Relaxed surfaces of TiTaO4 (Pmn21)

Miller indices refer to the conventional cell with roughly a = 3.0 Å, b = 9.4 Å, c = 4.7 Å. A slab's termination, or an adsorbate's site, needn't be the most stable one. Unless it was free, the lattice is the bulk crystal's, which may come from another functional.

A (011) slab (24 O, 6 Ta and 6 Ti atoms, net moment 5.5 μB), relaxed in r2SCAN with the first 16 atoms held:
36
Lattice="3.0368 0 0 0 10.5714 0 0 0 28.1382" pbc="T T F"
O 1.518 4.023 11.661
O 0 8.832 11.898
Ta 0 5.206 12.208
O 0 1.699 12.267
O 1.518 6.535 12.536
Ta 1.518 8.552 13.171
O 1.518 10.352 13.771
O 0 4.596 14.005
Ti 0 1.144 14.178
O 0 8.01 14.428
O 1.518 2.238 14.624
Ti 1.518 4.096 15.337
O 1.518 6.113 15.872
O 0 0.351 16.108
Ta 0 7.296 16.419
O 0 3.79 16.477
O 1.518 2.285 7.184
O 0 6.818 7.735
Ta 0 3.183 7.998
O 1.518 4.57 8.146
Ta 1.518 6.548 8.867
O 1.518 8.397 9.426
O 0 2.582 9.711
Ti 0 9.573 10.12
O 1.518 0.283 10.223
O 0 5.992 10.18
Ti 1.518 1.999 11.1
O 1.518 8.61 16.731
Ta 1.518 0.005 17.442
O 1.518 1.837 18.111
Ti 0 3.182 18.248
O 0 6.668 18.211
O 0 10.087 18.522
O 1.518 4.24 19.053
Ti 1.518 6.01 19.584
O 0 6.084 20.615

A (001) slab (24 O, 6 Ta and 6 Ti atoms, net moment 5.6 μB), relaxed in r2SCAN with the first 22 atoms held:
36
Lattice="3.0368 0 0 0 9.4685 0 0 0 30.8638" pbc="T T F"
O 0 0.283 11.661
O 0 4.974 11.702
O 1.518 2.633 12.151
O 1.518 7.364 12.155
Ti 0 8.404 13.126
Ta 0 3.45 13.167
O 1.518 9.186 14.011
O 1.518 4.495 14.053
O 0 2.104 14.506
O 0 6.835 14.502
Ti 1.518 1.064 15.476
Ta 1.518 6.019 15.518
O 0 0.283 16.362
O 0 4.974 16.403
O 1.518 2.633 16.852
O 1.518 7.364 16.856
Ti 0 8.404 17.827
Ta 0 3.45 17.869
O 1.518 9.186 18.713
O 1.518 4.495 18.754
O 0 2.104 19.207
O 0 6.835 19.203
O 1.518 3.068 7.312
Ta 0 3.393 8.481
O 1.518 4.527 9.312
O 0 1.945 9.626
O 0 6.795 9.876
Ta 1.518 6.052 10.791
Ti 1.518 1.118 10.884
Ti 1.518 1.017 20.05
Ta 1.518 5.983 20.276
O 0 5.064 21.037
O 0 0.477 21.25
O 1.518 7.402 21.56
Ti 0 8.579 22.495
O 1.518 8.958 23.462

A (021) slab (32 O, 8 Ta and 8 Ti atoms, net moment 6.8 μB), relaxed in r2SCAN with the first 20 atoms held:
48
Lattice="3.0368 0 0 0 13.3439 0 0 0 27.5684" pbc="T T F"
Ti 0 9.287 12.04
O 1.518 1.193 12.079
O 1.518 3.853 12.116
Ta 1.518 5.967 12.082
O 1.518 7.865 12.084
O 1.518 10.465 12.118
Ta 0 2.488 12.225
Ti 1.518 12.453 12.208
O 0 5.85 13.447
O 0 12.523 13.387
O 0 2.476 14.122
O 0 9.143 14.122
O 1.518 4.505 15.415
Ta 1.518 9.28 15.418
O 1.518 11.177 15.42
Ti 0 12.599 15.376
O 1.518 0.434 15.453
Ti 1.518 2.422 15.543
O 1.518 7.166 15.452
Ta 0 5.8 15.561
O 0 2.497 7.468
O 0 9.181 7.636
O 1.518 4.546 8.55
O 1.518 11.266 8.538
O 1.518 0.479 8.559
Ta 1.518 2.612 8.621
O 1.518 7.121 8.59
Ti 1.518 9.091 8.66
Ti 0 5.909 8.841
Ta 0 12.496 8.953
O 0 2.531 10.049
O 0 9.197 10.166
O 0 5.808 10.727
O 0 12.512 10.777
O 0 2.541 16.81
O 0 9.132 16.864
O 0 5.844 17.461
O 0 12.449 17.544
Ti 0 2.556 18.637
Ta 0 9.129 18.741
O 1.518 1.194 18.944
Ta 1.518 12.606 18.93
O 1.518 3.764 18.983
Ti 1.518 5.714 19.045
O 1.518 7.88 19.144
O 1.518 10.442 19.121
O 0 5.778 20.051
O 0 12.517 20.102

A (010) slab (16 O, 4 Ta and 4 Ti atoms, net moment 3.9 μB), relaxed in r2SCAN:
24
Lattice="3.0368 0 0 0 4.7012 0 0 0 33.3578" pbc="T T F"
O 1.518 0.618 7.409
Ta 0 0.091 8.509
O 1.518 3.615 9.195
O 0 1.358 9.816
Ti 1.518 2.403 10.895
O 0 3.354 11.635
O 1.518 0.976 12.224
Ti 0 0.054 13.01
O 1.518 3.789 14.038
O 0 1.435 14.591
Ta 1.518 2.456 15.394
O 0 3.354 16.428
O 1.518 1.003 16.93
Ta 0 0.105 17.964
O 1.518 3.786 18.767
O 0 1.439 19.32
Ti 1.518 2.404 20.348
O 0 3.327 21.133
O 1.518 1.004 21.723
Ti 0 0.052 22.462
O 1.518 3.708 23.542
O 0 1.265 24.162
Ta 1.518 2.441 24.849
O 0 2.969 25.949
